Relaxed surfaces of Mn2GaNi3 (P-3m1)

Miller indices refer to the conventional cell with roughly a = 5.1 Å, c = 6.3 Å. A slab's termination, or an adsorbate's site, needn't be the most stable one. Unless it was free, the lattice is the bulk crystal's, which may come from another functional.

A (0001) slab (4 Ga, 8 Mn and 12 Ni atoms, net moment 16.8 μB), relaxed in r2SCAN:
24
Lattice="5.1772 0 0 -2.5886 4.4836 0 0 0 24.8943" pbc="T T F"
Ga 2.589 1.495 7.073
Ni 0 1.506 7.376
Ni -1.284 3.73 7.376
Ni 1.284 3.73 7.376
Mn 2.589 0.004 9.331
Mn 1.298 2.24 9.331
Mn 3.879 2.24 9.331
Mn 0 0 9.375
Ni 1.285 0.742 11.395
Ni 3.893 0.742 11.395
Ni 2.589 3 11.395
Ga 0 2.989 11.534
Ga 2.589 1.495 13.361
Ni 0 1.483 13.499
Ni -1.304 3.742 13.499
Ni 1.304 3.742 13.499
Mn 0 0 15.52
Mn -1.291 2.244 15.563
Mn 1.291 2.244 15.563
Mn 0 4.479 15.563
Ni 1.304 0.753 17.518
Ni 3.873 0.753 17.518
Ni 2.589 2.977 17.518
Ga 0 2.989 17.822

A (20-21) slab (12 Ga, 24 Mn and 36 Ni atoms, net moment 53.3 μB), relaxed in r2SCAN:
72
Lattice="5.1772 0 0 2.5886 13.189 0 0 0 24.9159" pbc="T T F"
Mn 2.589 5.785 6.838
Mn 5.177 5.814 7.012
Mn 3.889 12.395 6.963
Mn 6.465 12.395 6.963
Ga 2.589 9.96 7.139
Ga 2.589 1.526 7.197
Ni 5.177 1.327 7.322
Ni 1.264 3.572 7.339
Ni 3.914 3.572 7.339
Ni 5.177 10.119 7.322
Ni 3.892 7.92 7.392
Ni 6.463 7.92 7.392
Mn 1.299 5.07 9.198
Mn 3.878 5.07 9.198
Mn 5.177 11.642 9.222
Mn 2.589 11.669 9.206
Ni 1.324 0.609 9.295
Ni 3.853 0.609 9.295
Ni 5.177 7.194 9.331
Ga 5.177 2.715 9.353
Ni 2.589 2.837 9.368
Ga 2.589 7.345 9.396
Ni 3.876 9.474 9.365
Ni 6.479 9.474 9.365
Ga 5.177 0.037 11.422
Ni 1.308 2.125 11.435
Ni 3.869 2.125 11.435
Mn 2.589 4.305 11.378
Mn 5.177 4.333 11.391
Ni 1.31 6.472 11.402
Ni 3.867 6.472 11.402
Ga 5.177 8.573 11.377
Mn 3.882 10.916 11.394
Mn 6.472 10.916 11.394
Ni 5.177 13.076 11.365
Ni 2.589 8.729 11.462
Ga 2.589 1.223 13.494
Mn 1.295 3.533 13.522
Mn 3.882 3.533 13.522
Ni 2.589 5.719 13.454
Ga 5.177 5.875 13.539
Ni 3.867 7.977 13.514
Ni 6.487 7.977 13.514
Mn 2.589 10.143 13.538
Mn 5.177 10.116 13.525
Ni 3.869 12.324 13.481
Ni 6.485 12.324 13.481
Ni 5.177 1.373 13.551
Ga 2.589 7.104 15.519
Ni 2.589 11.612 15.548
Ni 1.265 0.651 15.621
Ni 3.912 0.651 15.621
Ni 1.302 4.974 15.551
Ni 3.876 4.974 15.551
Ni 5.177 7.255 15.585
Ga 5.177 11.734 15.563
Mn 2.589 2.779 15.71
Mn 5.177 2.806 15.694
Mn 3.878 9.379 15.717
Mn 6.476 9.379 15.717
Ni 1.286 6.529 17.524
Ni 3.892 6.529 17.524
Ni 5.177 4.329 17.594
Ni 3.914 10.877 17.577
Ni 6.441 10.877 17.577
Ni 5.177 13.122 17.594
Ga 2.589 12.923 17.719
Ga 2.589 4.488 17.777
Mn 5.177 8.635 17.904
Mn 1.288 2.054 17.953
Mn 3.889 2.054 17.953
Mn 2.589 8.664 18.078
